Relaxed structures from a DFT study of an adatom of Hf on free-standing monolayer h-BN

They can include metastable forms and reference structures, such as a clean host or a free molecule. Learned potentials proposed many of the starting structures, and made any amorphous part.

A slab (B81HfN81, charge +2, net moment 2 μB), relaxed in r2SCAN+rVV10:
163
Lattice="22.4948 0 0 -11.2474 19.4811 0 0 0 16" pbc="T T F"
B 7.504 0.003 6.949
B 9.998 0.003 6.941
N -2.5 10.099 6.949
N 0.001 10.1 6.936
N 2.501 10.101 6.943
B -3.751 10.824 6.947
B -1.25 10.824 6.928
B 1.252 10.824 6.928
B 3.752 10.821 6.946
N -3.75 12.265 6.927
N -1.249 12.265 6.908
N 1.251 12.265 6.914
N 3.751 12.265 6.941
B -4.999 12.985 6.937
B -2.499 12.987 6.909
B 0 12.987 6.904
B 2.5 12.985 6.923
N -5.001 14.431 6.93
N -2.5 14.431 6.901
N 0.001 14.431 6.899
N 2.502 14.431 6.923
B 3.747 15.147 6.949
B -3.748 15.151 6.913
B -1.249 15.152 6.898
B 1.249 15.152 6.911
N -3.75 16.596 6.917
N -1.249 16.597 6.906
N 1.252 16.597 6.923
B -4.994 17.316 6.94
B -2.498 17.318 6.915
B -0.001 17.318 6.92
N -2.499 18.761 6.931
N 0 18.762 6.94
B 2.527 0 7.042
B 5.013 0.003 6.991
B 12.491 0.003 6.969
B 14.982 0.004 7.02
N 5.001 1.445 7.012
N 7.499 1.445 6.966
N 9.998 1.445 6.96
N 12.496 1.445 6.993
B 6.259 2.17 6.99
B 8.751 2.168 6.966
B 11.244 2.168 6.981
B 13.736 2.17 7.03
N 6.251 3.609 6.998
N 8.749 3.609 6.978
N 11.247 3.609 6.995
N 13.745 3.609 7.044
B 5.011 4.336 7.017
B 7.504 4.333 6.985
B 9.997 4.332 6.986
B 12.491 4.333 7.018
N 0.002 5.773 7.03
N 2.502 5.772 7.025
N 5.001 5.773 7.003
N 7.5 5.773 6.986
N 9.998 5.773 6.991
N 12.496 5.773 7.019
B -1.25 6.505 7.019
B 1.26 6.504 7.011
B 3.759 6.5 7
B 6.255 6.497 6.987
B 8.75 6.495 6.986
B 11.245 6.495 7.002
B 13.74 6.497 7.03
N -3.751 7.936 7.012
N -1.25 7.934 6.985
N 1.252 7.936 6.979
N 3.751 7.937 6.977
N 6.25 7.937 6.979
N 8.749 7.936 6.988
N 11.247 7.936 7.003
N 13.745 7.937 7.017
N 16.244 7.936 7.023
B -2.502 8.663 6.98
B 0.003 8.663 6.964
B 2.505 8.662 6.964
B 5.004 8.659 6.97
B 7.501 8.656 6.982
B 9.998 8.655 6.997
B 12.494 8.657 7.007
B 14.992 8.659 7.01
B 17.491 8.662 7.002
N -5 10.1 6.972
N 5 10.1 6.962
N 7.499 10.1 6.986
N 9.998 10.099 7.006
N 12.496 10.1 7.007
N 14.995 10.1 6.994
B 6.25 10.818 6.975
B 8.749 10.815 7.003
B 11.247 10.815 7.013
B 13.745 10.818 7
B 16.244 10.822 6.974
N -6.25 12.265 6.961
N 6.25 12.264 6.983
N 8.749 12.263 7.024
N 11.247 12.263 7.033
N 13.746 12.264 7.002
B 4.999 12.98 6.964
B 7.498 12.975 7.013
B 9.998 12.972 7.047
B 12.498 12.976 7.027
B 14.997 12.981 6.981
N -7.5 14.429 6.984
N 5.001 14.429 6.973
N 7.5 14.428 7.036
N 12.496 14.428 7.049
B -6.246 15.147 6.954
B 6.245 15.137 7.009
B 13.751 15.138 7.02
N -8.749 16.592 7.026
N -6.251 16.596 6.956
N 3.753 16.597 6.96
N 6.251 16.593 7.017
B -7.489 17.311 6.989
B 2.494 17.317 6.951
B 4.99 17.311 6.993
B 7.487 17.289 7.049
N -9.99 18.754 7.041
N -7.496 18.761 7.006
N -4.998 18.762 6.957
N 2.5 18.762 6.979
N 4.998 18.763 7.025
N 7.494 18.758 7.025
B 8.705 19.456 7.032
B 17.466 0.004 7.06
N 2.5 1.444 7.101
N 14.995 1.446 7.055
N 17.495 1.444 7.144
B -1.242 2.215 7.08
B 1.289 2.187 7.146
B 3.77 2.174 7.054
B 16.224 2.175 7.105
N -1.251 3.617 7.06
N 1.251 3.607 7.11
N 3.752 3.609 7.054
N 16.243 3.609 7.116
B 2.518 4.342 7.062
B 14.983 4.337 7.072
B 17.477 4.343 7.122
B -2.513 4.353 7.093
B 0.014 4.353 7.06
N -2.502 5.773 7.058
N 14.994 5.773 7.057
N 17.493 5.772 7.081
B 16.236 6.5 7.053
B 18.736 6.505 7.052
N 9.998 14.427 7.087
B 8.746 15.128 7.082
B 11.25 15.129 7.091
N 8.749 16.594 7.124
N 11.246 16.595 7.139
B -9.984 17.293 7.065
B -11.2 19.462 7.071
N -0.014 1.435 7.2
B 18.705 2.188 7.205
N 18.745 3.606 7.168
B 9.998 17.269 7.182
N 9.994 18.779 7.246
N 20.011 1.429 7.261
Hf 21.203 0.69 9.102

A slab (B81HfN81, charge +2, net moment 2 μB), relaxed in r2SCAN+rVV10:
163
Lattice="22.4948 0 0 -11.2474 19.4811 0 0 0 16" pbc="T T F"
B 7.507 -0.001 7.043
B 9.998 -0.001 7.021
B 12.491 -0.001 6.999
B 14.984 0 6.986
B 17.475 0 6.987
B 19.96 0 6.992
N 9.993 1.441 7.038
N 12.491 1.441 7.013
N 14.989 1.441 7.001
N 17.488 1.442 7.012
B 1.251 2.211 7.032
B 11.244 2.165 7.03
B 13.737 2.165 7.011
B 16.229 2.167 7.01
B 18.718 2.172 7.044
N 1.243 3.614 7.023
N 11.242 3.605 7.04
N 13.74 3.605 7.021
N 16.238 3.606 7.023
B -0.019 4.349 7.05
B 12.491 4.329 7.03
B 14.984 4.33 7.021
B 17.477 4.333 7.035
N -2.508 5.768 7.041
N -0.009 5.769 7.034
N 2.496 5.77 7.041
N 12.491 5.769 7.033
N 14.989 5.769 7.023
N 17.487 5.77 7.029
B -1.265 6.501 7.029
B 1.244 6.502 7.022
B 3.753 6.501 7.047
B 11.243 6.491 7.039
B 13.738 6.491 7.025
B 16.233 6.494 7.02
B 18.73 6.497 7.026
N -3.757 7.933 7.013
N -1.258 7.933 7.012
N 1.244 7.931 7.009
N 3.745 7.933 7.028
N 6.245 7.933 7.041
N 8.744 7.933 7.042
N 11.242 7.933 7.035
N 13.74 7.933 7.023
N 16.239 7.933 7.015
B -2.511 8.659 7.006
B -0.008 8.66 7.002
B 2.496 8.66 7.009
B 4.998 8.659 7.025
B 7.497 8.655 7.034
B 9.994 8.653 7.033
B 12.491 8.652 7.027
B 14.988 8.653 7.016
B 17.485 8.656 7.009
N -5.006 10.097 7.004
N -2.507 10.097 6.996
N -0.006 10.096 6.992
N 2.494 10.096 6.996
N 4.994 10.097 7.007
N 7.494 10.097 7.018
N 9.992 10.096 7.025
N 12.491 10.096 7.026
N 14.99 10.096 7.016
B -3.757 10.818 6.997
B -1.257 10.82 6.99
B 1.244 10.821 6.987
B 3.745 10.82 6.993
B 6.245 10.818 7.004
B 8.743 10.814 7.015
B 11.242 10.811 7.025
B 13.74 10.811 7.023
B 16.239 10.815 7.01
N -6.256 12.261 7.014
N -3.756 12.261 6.996
N -1.256 12.262 6.985
N 1.244 12.262 6.978
N 3.744 12.262 6.979
N 6.244 12.261 6.988
N 8.743 12.26 7.006
N 11.242 12.259 7.028
N 13.74 12.259 7.031
B -5.004 12.977 7.006
B -2.505 12.982 6.989
B -0.006 12.984 6.978
B 2.494 12.984 6.973
B 4.993 12.982 6.976
B 7.492 12.977 6.99
B 9.991 12.971 7.015
B 12.491 12.968 7.039
B 14.991 12.972 7.028
N -7.506 14.424 7.043
N -5.006 14.425 7.012
N -2.507 14.427 6.99
N -0.006 14.427 6.977
N 2.495 14.428 6.967
N 4.995 14.427 6.965
N 7.494 14.425 6.979
N 9.993 14.424 7.017
B -6.25 15.134 7.029
B -3.752 15.144 7.001
B -1.254 15.148 6.985
B 1.244 15.149 6.972
B 3.742 15.148 6.963
B 6.24 15.143 6.964
B 8.738 15.133 6.991
B 11.24 15.124 7.049
N -6.256 16.589 7.033
N -3.757 16.592 7.006
N -1.256 16.593 6.992
N 1.244 16.593 6.977
N 3.745 16.593 6.963
N 6.245 16.593 6.957
N 8.744 16.59 6.978
B -7.491 17.289 7.048
B -4.995 17.307 7.019
B -2.5 17.313 7.006
B -0.004 17.314 6.99
B 2.492 17.314 6.973
B 4.987 17.313 6.962
B 7.483 17.307 6.961
B 9.98 17.285 6.994
N -7.496 18.751 7.02
N -5.003 18.758 7.037
N -2.505 18.758 7.024
N -0.006 18.758 7.003
N 2.493 18.758 6.985
N 4.993 18.758 6.976
N 7.492 18.759 6.976
N 9.988 18.754 6.955
B -8.706 19.459 7.029
B -6.227 19.478 7.05
B 11.198 19.453 6.961
N 4.993 1.44 7.114
N 7.494 1.441 7.067
N 19.989 1.44 7.069
B 3.781 2.183 7.142
B 6.263 2.17 7.094
B 8.752 2.166 7.057
B 21.198 2.184 7.13
N -1.257 3.602 7.103
N 3.743 3.604 7.116
N 6.245 3.605 7.101
N 8.744 3.606 7.068
N 18.737 3.606 7.058
B 2.508 4.349 7.054
B 5.011 4.338 7.095
B 7.505 4.333 7.08
B 9.998 4.33 7.053
B 19.971 4.339 7.066
N 4.995 5.769 7.07
N 7.495 5.769 7.069
N 9.993 5.769 7.052
B 6.252 6.496 7.06
B 8.748 6.493 7.054
N 12.491 14.423 7.062
B 13.743 15.126 7.068
N -8.756 16.591 7.105
N 11.242 16.591 7.073
B 12.49 17.266 7.133
N 0.009 1.425 7.186
N 2.478 1.43 7.166
N -10.009 18.776 7.19
Hf 1.176 0.675 9.045

A slab (B81HfN81, charge +2), relaxed in r2SCAN+rVV10:
163
Lattice="22.4948 0 0 -11.2474 19.4811 0 0 0 16" pbc="T T F"
B 0 0 6.911
B 10.001 0.003 7.249
B 12.495 0.003 7.25
N 9.999 1.444 7.248
N 12.497 1.444 7.249
B 8.756 2.169 7.25
B 11.248 2.168 7.246
N 8.751 3.609 7.248
N 11.248 3.609 7.244
N 13.745 3.609 7.248
B 7.509 4.335 7.25
B 10.001 4.332 7.244
B 12.494 4.332 7.244
N 7.501 5.773 7.248
N 9.999 5.772 7.243
N 12.497 5.772 7.243
N 14.995 5.773 7.248
B 6.257 6.498 7.25
B 8.753 6.495 7.244
B 11.248 6.494 7.242
B 13.743 6.495 7.244
N 6.251 7.937 7.248
N 8.749 7.936 7.244
N 11.248 7.936 7.243
N 13.746 7.936 7.244
N 16.245 7.937 7.248
B 5.003 8.659 7.25
B 7.502 8.656 7.246
B 9.999 8.654 7.244
B 12.497 8.654 7.244
B 14.994 8.656 7.246
B 17.492 8.659 7.249
N -5 10.1 7.249
N 5.001 10.1 7.249
N 7.499 10.1 7.248
N 9.998 10.098 7.248
N 12.497 10.098 7.248
N 14.996 10.1 7.248
B -3.75 10.822 7.249
B -1.25 10.823 7.249
B 1.251 10.823 7.25
B 3.751 10.822 7.249
B 6.25 10.819 7.25
B 13.747 10.814 7.25
B 16.246 10.819 7.249
N -1.25 12.265 7.248
N 1.251 12.265 7.249
B -2.499 12.986 7.249
B 0 12.987 7.248
B 2.5 12.986 7.25
N 0 14.431 7.248
B -1.249 15.152 7.249
B 1.249 15.152 7.25
B 0 17.318 7.249
N 0 18.761 7.249
B 2.543 0.017 7.296
B 5.02 0.007 7.282
B 7.509 0.004 7.26
B 14.987 0.004 7.262
B 17.476 0.007 7.285
B 19.953 0.017 7.299
N 0 1.413 7.315
N 2.507 1.447 7.291
N 5.005 1.446 7.276
N 7.502 1.445 7.258
N 14.994 1.445 7.259
N 17.491 1.446 7.279
N 19.988 1.447 7.294
B 1.286 2.193 7.297
B 3.781 2.183 7.277
B 6.267 2.173 7.262
B 13.739 2.169 7.251
B 16.229 2.173 7.264
B 18.714 2.183 7.28
B 21.209 2.193 7.299
N -1.251 3.603 7.306
N 1.252 3.603 7.305
N 3.755 3.611 7.276
N 6.253 3.61 7.258
N 16.243 3.61 7.26
N 18.741 3.611 7.278
B 0 4.343 7.296
B 2.516 4.343 7.283
B 5.016 4.34 7.262
B 14.987 4.335 7.251
B 17.48 4.34 7.264
B 19.979 4.343 7.284
N -2.501 5.77 7.274
N 0 5.766 7.283
N 2.502 5.77 7.273
N 5.003 5.774 7.258
N 17.493 5.774 7.259
B -1.254 6.5 7.272
B 1.254 6.5 7.272
B 3.758 6.5 7.261
B 16.239 6.498 7.25
B 18.738 6.5 7.261
N -3.75 7.936 7.255
N -1.25 7.933 7.262
N 1.251 7.933 7.262
N 3.751 7.936 7.255
B -2.502 8.66 7.255
B 0 8.661 7.258
B 2.503 8.66 7.255
N -2.5 10.1 7.251
N 0 10.099 7.252
N 2.501 10.1 7.251
B 8.748 10.814 7.25
B 11.248 10.811 7.25
N -6.25 12.265 7.254
N -3.75 12.266 7.25
N 3.751 12.266 7.251
N 6.251 12.265 7.255
N 8.749 12.262 7.259
N 11.248 12.261 7.258
N 13.747 12.262 7.258
B -4.998 12.983 7.254
B 4.999 12.983 7.256
B 7.497 12.976 7.261
B 9.997 12.968 7.263
B 12.499 12.968 7.263
B 14.998 12.976 7.26
N -7.501 14.429 7.272
N -5.002 14.432 7.261
N -2.501 14.431 7.251
N 2.502 14.431 7.252
N 5.003 14.432 7.263
N 7.502 14.429 7.274
N 9.998 14.424 7.277
N 12.498 14.424 7.276
B -6.245 15.145 7.271
B 6.245 15.145 7.273
B 8.745 15.13 7.284
B 11.248 15.115 7.278
B 13.751 15.13 7.282
B -3.747 15.151 7.257
B 3.747 15.151 7.259
N -8.752 16.596 7.303
N -6.253 16.598 7.282
N -3.752 16.597 7.261
N -1.25 16.596 7.251
N 1.251 16.596 7.251
N 3.752 16.597 7.263
N 6.254 16.598 7.285
N 8.753 16.596 7.306
N 11.248 16.586 7.292
B -7.485 17.309 7.294
B -4.991 17.317 7.271
B -2.495 17.318 7.254
B 2.496 17.318 7.256
B 4.991 17.317 7.274
B 7.486 17.309 7.298
B 9.991 17.271 7.298
B 12.504 17.271 7.296
N -10.023 18.774 7.313
N -7.501 18.763 7.303
N -4.999 18.762 7.272
N -2.499 18.761 7.254
N 2.5 18.761 7.256
N 5 18.762 7.275
N 7.502 18.763 7.307
N 10.024 18.775 7.316
Hf 0.002 -0.001 9.089

A slab (B81HfN81, net moment 2 μB), relaxed in r2SCAN+rVV10:
163
Lattice="22.4948 0 0 -11.2474 19.4811 0 0 0 16" pbc="T T F"
B 7.5 0 6.924
B 9.998 0 6.902
B 12.496 0 6.909
B 14.992 0 6.94
N 7.499 1.443 6.909
N 9.998 1.443 6.883
N 12.497 1.443 6.893
N 14.995 1.443 6.935
B 6.25 2.165 6.929
B 8.749 2.165 6.886
B 11.247 2.165 6.878
B 13.746 2.165 6.907
N 6.249 3.608 6.915
N 8.748 3.608 6.87
N 11.248 3.608 6.862
N 13.747 3.608 6.893
B 5.001 4.33 6.94
B 7.499 4.33 6.885
B 9.998 4.329 6.86
B 12.497 4.33 6.87
B 14.995 4.33 6.915
N 5 5.772 6.922
N 7.499 5.772 6.873
N 9.998 5.772 6.853
N 12.497 5.772 6.86
N 14.996 5.772 6.899
N 17.495 5.773 6.946
B 3.751 6.495 6.94
B 6.249 6.494 6.892
B 8.748 6.494 6.86
B 11.247 6.494 6.854
B 13.747 6.494 6.875
B 16.245 6.495 6.918
N -3.75 7.939 6.944
N 3.75 7.937 6.927
N 6.249 7.937 6.886
N 8.748 7.937 6.86
N 11.248 7.937 6.856
N 13.747 7.937 6.872
N 16.246 7.937 6.908
B -5 8.66 6.927
B 2.501 8.66 6.941
B 5 8.658 6.906
B 7.499 8.658 6.875
B 9.998 8.658 6.862
B 12.497 8.658 6.867
B 14.996 8.658 6.892
N -4.999 10.102 6.926
N -2.499 10.103 6.947
N 2.5 10.102 6.936
N 4.999 10.101 6.909
N 7.499 10.101 6.885
N 9.998 10.101 6.877
N 12.497 10.101 6.88
N 14.997 10.101 6.899
B -6.249 10.823 6.919
B -3.749 10.823 6.939
B -1.249 10.824 6.949
B 1.25 10.823 6.944
B 3.75 10.823 6.926
B 6.249 10.822 6.905
B 8.748 10.822 6.893
B 11.248 10.822 6.892
B 13.747 10.822 6.899
N -6.248 12.265 6.931
N -3.749 12.266 6.941
N -1.249 12.266 6.946
N 1.25 12.266 6.942
N 3.749 12.265 6.932
N 6.249 12.265 6.923
N 8.748 12.265 6.922
N 11.248 12.265 6.923
N 13.747 12.265 6.923
B -7.497 12.986 6.937
B -4.998 12.987 6.941
B -2.499 12.988 6.944
B 0 12.988 6.944
B 2.499 12.987 6.939
B 4.998 12.986 6.934
B 7.498 12.986 6.936
B 9.998 12.986 6.943
B 12.498 12.986 6.938
N -4.998 14.43 6.947
N -2.499 14.43 6.942
N 0 14.43 6.94
N 2.499 14.43 6.94
N 4.997 14.428 6.947
B -3.748 15.152 6.944
B -1.249 15.152 6.938
B 1.249 15.152 6.938
B 3.748 15.15 6.944
N -3.748 16.595 6.941
N -1.249 16.595 6.929
N 1.249 16.595 6.931
N 3.747 16.593 6.944
B -4.996 17.316 6.95
B -2.499 17.317 6.929
B 0 17.317 6.923
B 2.497 17.316 6.934
N -4.996 18.759 6.946
N -2.498 18.76 6.916
N -0.001 18.76 6.908
N 2.497 18.759 6.926
B 5.004 0 6.963
N 2.501 1.443 7.019
N 5.001 1.443 6.961
N 17.495 1.443 6.997
B -1.249 2.196 7.047
B 1.262 2.172 7.048
B 3.753 2.166 6.99
B 16.243 2.166 6.964
B 18.734 2.172 7.032
N -1.249 3.629 6.973
N 1.25 3.609 7.02
N 3.75 3.608 6.98
N 16.246 3.608 6.953
N 18.746 3.609 7.002
B -2.501 4.34 6.983
B 0.002 4.34 6.992
B 2.502 4.332 6.993
B 17.494 4.332 6.97
N -2.501 5.779 6.968
N 0.002 5.779 6.977
N 2.501 5.773 6.969
B -3.751 6.498 6.955
B -1.249 6.499 6.968
B 1.252 6.498 6.97
N -1.249 7.94 6.96
N 1.251 7.939 6.957
B -2.5 8.661 6.951
B 0.001 8.661 6.957
N 0 10.103 6.951
N -7.496 14.428 6.955
N 7.498 14.429 6.963
N 9.998 14.429 6.982
N 12.498 14.429 6.969
B -8.745 15.148 6.97
B 6.246 15.148 6.961
B 8.747 15.148 6.99
B 11.248 15.148 6.994
B -6.247 15.15 6.955
N -8.743 16.59 6.98
N -6.246 16.593 6.96
N 6.244 16.59 6.966
N 8.747 16.594 7.016
N 11.249 16.594 7.022
B -9.989 17.31 6.996
B -7.494 17.314 6.973
B 4.995 17.314 6.955
B 7.49 17.31 6.985
B 9.998 17.303 7.047
N -9.979 18.749 6.98
N 7.48 18.749 6.968
N -7.491 18.758 6.977
N 4.993 18.758 6.955
B -8.738 19.477 6.994
B 6.239 19.477 6.975
B 8.721 19.466 7.045
N -0.003 1.441 7.058
N 19.999 1.441 7.051
N 9.998 18.764 7.057
B -11.22 19.466 7.052
Hf 21.239 0.723 9.147

A slab (B81HfN81, net moment 2 μB), relaxed in r2SCAN+rVV10:
163
Lattice="22.4948 0 0 -11.2474 19.4811 0 0 0 16" pbc="T T F"
B 2.506 0.001 6.799
B 5.002 0 6.775
B 7.5 0 6.767
B 9.998 0 6.764
B 12.496 0 6.766
B 14.994 0 6.774
B 17.49 0 6.798
N 2.501 1.444 6.8
N 5 1.443 6.779
N 7.499 1.443 6.77
N 9.998 1.443 6.767
N 12.497 1.443 6.769
N 14.996 1.443 6.779
N 17.495 1.444 6.8
N 0.002 1.452 6.812
N 19.995 1.452 6.813
B -1.249 2.173 6.797
B 1.254 2.17 6.797
B 3.751 2.166 6.787
B 6.25 2.165 6.774
B 8.749 2.165 6.769
B 11.247 2.165 6.769
B 13.746 2.165 6.774
B 16.245 2.165 6.787
B 18.742 2.17 6.798
N -1.249 3.612 6.77
N 1.252 3.611 6.776
N 3.75 3.608 6.779
N 6.25 3.608 6.774
N 8.749 3.608 6.77
N 11.248 3.608 6.77
N 13.747 3.608 6.774
N 16.246 3.608 6.779
N 18.745 3.611 6.777
B -2.5 4.332 6.77
B 0.002 4.333 6.769
B 2.502 4.331 6.774
B 5 4.33 6.774
B 7.499 4.329 6.771
B 9.998 4.329 6.77
B 12.497 4.329 6.772
B 14.996 4.33 6.774
B 17.494 4.331 6.775
N -2.5 5.774 6.762
N 0.001 5.774 6.761
N 2.501 5.774 6.766
N 5 5.772 6.769
N 7.499 5.772 6.77
N 9.998 5.772 6.77
N 12.497 5.772 6.771
N 14.996 5.772 6.77
N 17.495 5.773 6.767
B -3.75 6.495 6.763
B -1.249 6.495 6.76
B 1.251 6.495 6.762
B 3.75 6.494 6.766
B 6.249 6.494 6.769
B 8.748 6.493 6.77
B 11.248 6.493 6.77
B 13.747 6.494 6.769
B 16.246 6.494 6.767
N -3.749 7.937 6.759
N -1.249 7.938 6.757
N 1.25 7.938 6.759
N 3.75 7.937 6.763
N 6.249 7.936 6.767
N 8.748 7.936 6.77
N 11.248 7.936 6.77
N 13.747 7.936 6.767
N 16.246 7.937 6.764
B -4.999 8.659 6.761
B -2.499 8.659 6.757
B 0 8.659 6.757
B 2.5 8.659 6.76
B 4.999 8.658 6.764
B 7.499 8.658 6.768
B 9.998 8.657 6.771
B 12.497 8.658 6.769
B 14.997 8.658 6.765
N -4.998 10.101 6.759
N -2.499 10.102 6.756
N 0 10.102 6.755
N 2.5 10.101 6.758
N 4.999 10.101 6.762
N 7.498 10.1 6.768
N 9.998 10.1 6.773
N 12.498 10.1 6.769
N 14.997 10.101 6.763
B -6.248 10.822 6.76
B -3.749 10.823 6.757
B -1.249 10.823 6.755
B 1.25 10.823 6.756
B 3.749 10.822 6.759
B 6.248 10.821 6.765
B 8.748 10.821 6.773
B 11.248 10.821 6.773
B 13.747 10.821 6.766
N -6.248 12.265 6.759
N -3.749 12.266 6.756
N -1.249 12.266 6.755
N 1.25 12.266 6.755
N 3.749 12.265 6.758
N 6.248 12.264 6.765
N 8.748 12.264 6.777
N 11.248 12.264 6.778
N 13.748 12.264 6.766
B -7.497 12.986 6.763
B -4.998 12.987 6.757
B -2.499 12.987 6.755
B 0 12.987 6.755
B 2.499 12.987 6.756
B 4.998 12.986 6.761
B 7.497 12.984 6.773
B 9.998 12.985 6.785
B 12.498 12.984 6.774
N -7.497 14.429 6.762
N -4.998 14.43 6.757
N -2.499 14.43 6.756
N 0 14.43 6.755
N 2.499 14.43 6.756
N 4.998 14.429 6.76
N 7.496 14.427 6.775
N 9.998 14.428 6.799
N 12.5 14.427 6.777
B -8.745 15.149 6.77
B 6.246 15.149 6.768
B 8.745 15.145 6.796
B 11.251 15.145 6.797
B -6.247 15.151 6.76
B -3.748 15.152 6.757
B -1.249 15.152 6.756
B 1.249 15.152 6.756
B 3.748 15.151 6.759
N -8.744 16.593 6.772
N -6.246 16.594 6.763
N -3.748 16.595 6.759
N -1.249 16.595 6.758
N 1.249 16.595 6.758
N 3.747 16.594 6.761
N 6.245 16.593 6.77
N 8.741 16.589 6.812
N 11.255 16.589 6.813
B -9.99 17.312 6.799
B -7.495 17.316 6.771
B -4.997 17.316 6.763
B -2.499 17.316 6.76
B 0 17.316 6.76
B 2.498 17.316 6.762
B 4.996 17.316 6.769
B 7.491 17.312 6.797
N -9.989 18.756 6.815
N -7.494 18.759 6.778
N -4.997 18.759 6.767
N -2.499 18.759 6.763
N 0 18.759 6.763
N 2.498 18.759 6.766
N 4.996 18.759 6.777
N 7.491 18.756 6.813
B 0.019 0.011 6.884
B 19.977 0.011 6.882
B 9.998 17.294 6.884
N 9.998 18.759 6.883
Hf 10.005 18.743 9.245

A slab (B81HfN81, net moment 4 μB), relaxed in r2SCAN+rVV10:
163
Lattice="22.4948 0 0 -11.2474 19.4811 0 0 0 16" pbc="T T F"
N -1.25 3.631 6.946
B -6.246 15.15 6.949
N -8.742 16.589 6.944
N -6.245 16.593 6.943
B -7.493 17.313 6.942
N -9.977 18.748 6.932
N -7.49 18.757 6.945
B 5.005 -0.001 6.961
B 7.501 0 6.974
B 9.998 0 6.984
B 12.495 0 6.99
B 14.991 -0.001 6.987
N 0.001 1.443 7.018
N 2.503 1.442 6.985
N 5.002 1.443 6.978
N 7.5 1.443 6.989
N 9.998 1.443 6.999
N 12.496 1.443 7.005
N 14.994 1.443 7.006
N 17.493 1.442 7.01
N 19.995 1.443 7.03
B -1.249 2.194 7.019
B 1.262 2.171 7.008
B 3.753 2.165 6.988
B 6.251 2.165 6.992
B 8.749 2.165 7.002
B 11.247 2.165 7.01
B 13.745 2.165 7.014
B 16.243 2.165 7.015
B 18.734 2.171 7.028
N 1.251 3.611 6.99
N 3.75 3.608 7
N 6.25 3.608 7.006
N 8.749 3.608 7.015
N 11.247 3.608 7.022
N 13.746 3.608 7.026
N 16.245 3.608 7.025
N 18.745 3.611 7.008
B -2.501 4.341 6.971
B 0.002 4.341 6.962
B 2.502 4.332 6.992
B 5.001 4.33 7.005
B 7.499 4.33 7.015
B 9.998 4.33 7.022
B 12.497 4.33 7.027
B 14.995 4.33 7.027
B 17.494 4.332 7.013
N -2.501 5.78 6.965
N 0.002 5.78 6.956
N 2.501 5.774 6.983
N 5 5.773 7.006
N 7.499 5.772 7.02
N 9.998 5.772 7.028
N 12.497 5.772 7.03
N 14.996 5.773 7.024
N 17.495 5.774 7.002
B -3.751 6.499 6.981
B -1.25 6.5 6.957
B 1.252 6.499 6.969
B 3.751 6.495 6.993
B 6.25 6.494 7.013
B 8.748 6.494 7.025
B 11.247 6.494 7.029
B 13.746 6.494 7.025
B 16.245 6.495 7.01
N -3.75 7.94 6.975
N -1.25 7.941 6.955
N 1.251 7.94 6.965
N 3.75 7.938 6.989
N 6.249 7.937 7.011
N 8.748 7.937 7.023
N 11.247 7.937 7.026
N 13.747 7.937 7.018
N 16.246 7.938 7
B -5 8.66 6.984
B -2.5 8.661 6.962
B 0.001 8.661 6.958
B 2.501 8.66 6.975
B 5 8.659 6.998
B 7.499 8.658 7.015
B 9.998 8.658 7.023
B 12.497 8.658 7.018
B 14.996 8.659 7.005
N -4.999 10.102 6.974
N -2.499 10.103 6.958
N 0 10.103 6.956
N 2.5 10.102 6.971
N 4.999 10.101 6.992
N 7.499 10.101 7.01
N 9.998 10.101 7.017
N 12.497 10.101 7.009
N 14.997 10.101 6.993
B -6.249 10.823 6.979
B -3.749 10.824 6.963
B -1.249 10.824 6.955
B 1.25 10.824 6.962
B 3.75 10.823 6.979
B 6.249 10.822 6.998
B 8.748 10.822 7.011
B 11.248 10.822 7.01
B 13.747 10.822 6.996
N -6.248 12.265 6.967
N -3.749 12.266 6.957
N -1.249 12.266 6.953
N 1.25 12.266 6.959
N 3.749 12.265 6.973
N 6.248 12.265 6.991
N 8.748 12.265 7.005
N 11.248 12.265 7.001
N 13.747 12.265 6.983
B -7.497 12.985 6.969
B -4.998 12.987 6.958
B -2.499 12.987 6.953
B 0 12.988 6.955
B 2.499 12.987 6.964
B 4.998 12.985 6.979
B 7.498 12.985 6.995
B 9.998 12.986 7.003
B 12.498 12.985 6.987
N -7.496 14.428 6.957
N -4.997 14.429 6.951
N -2.499 14.43 6.952
N 0 14.43 6.956
N 2.498 14.429 6.961
N 4.997 14.428 6.971
N 7.497 14.428 6.988
N 9.998 14.429 7
N 12.499 14.428 6.976
B -8.745 15.147 6.959
B 6.246 15.148 6.975
B 8.747 15.148 6.996
B 11.249 15.148 6.989
B -3.748 15.151 6.951
B -1.249 15.152 6.956
B 1.249 15.151 6.96
B 3.747 15.15 6.965
N -3.747 16.594 6.953
N -1.249 16.595 6.961
N 1.248 16.594 6.964
N 3.746 16.593 6.963
N 6.243 16.589 6.964
N 8.746 16.593 6.995
N 11.25 16.593 6.987
B -9.988 17.309 6.952
B -4.996 17.316 6.951
B -2.498 17.316 6.962
B -0.001 17.316 6.968
B 2.497 17.316 6.969
B 4.994 17.314 6.964
B 7.489 17.31 6.968
B 9.998 17.303 7.012
N 7.478 18.748 6.951
N -4.995 18.759 6.96
N -2.498 18.759 6.972
N -0.001 18.759 6.98
N 2.496 18.759 6.981
N 4.991 18.757 6.971
N 9.998 18.759 7.021
B -11.222 19.466 7.012
B -8.737 19.476 6.951
B 6.238 19.477 6.976
B 8.723 19.466 7.023
Hf 21.256 0.719 9.068
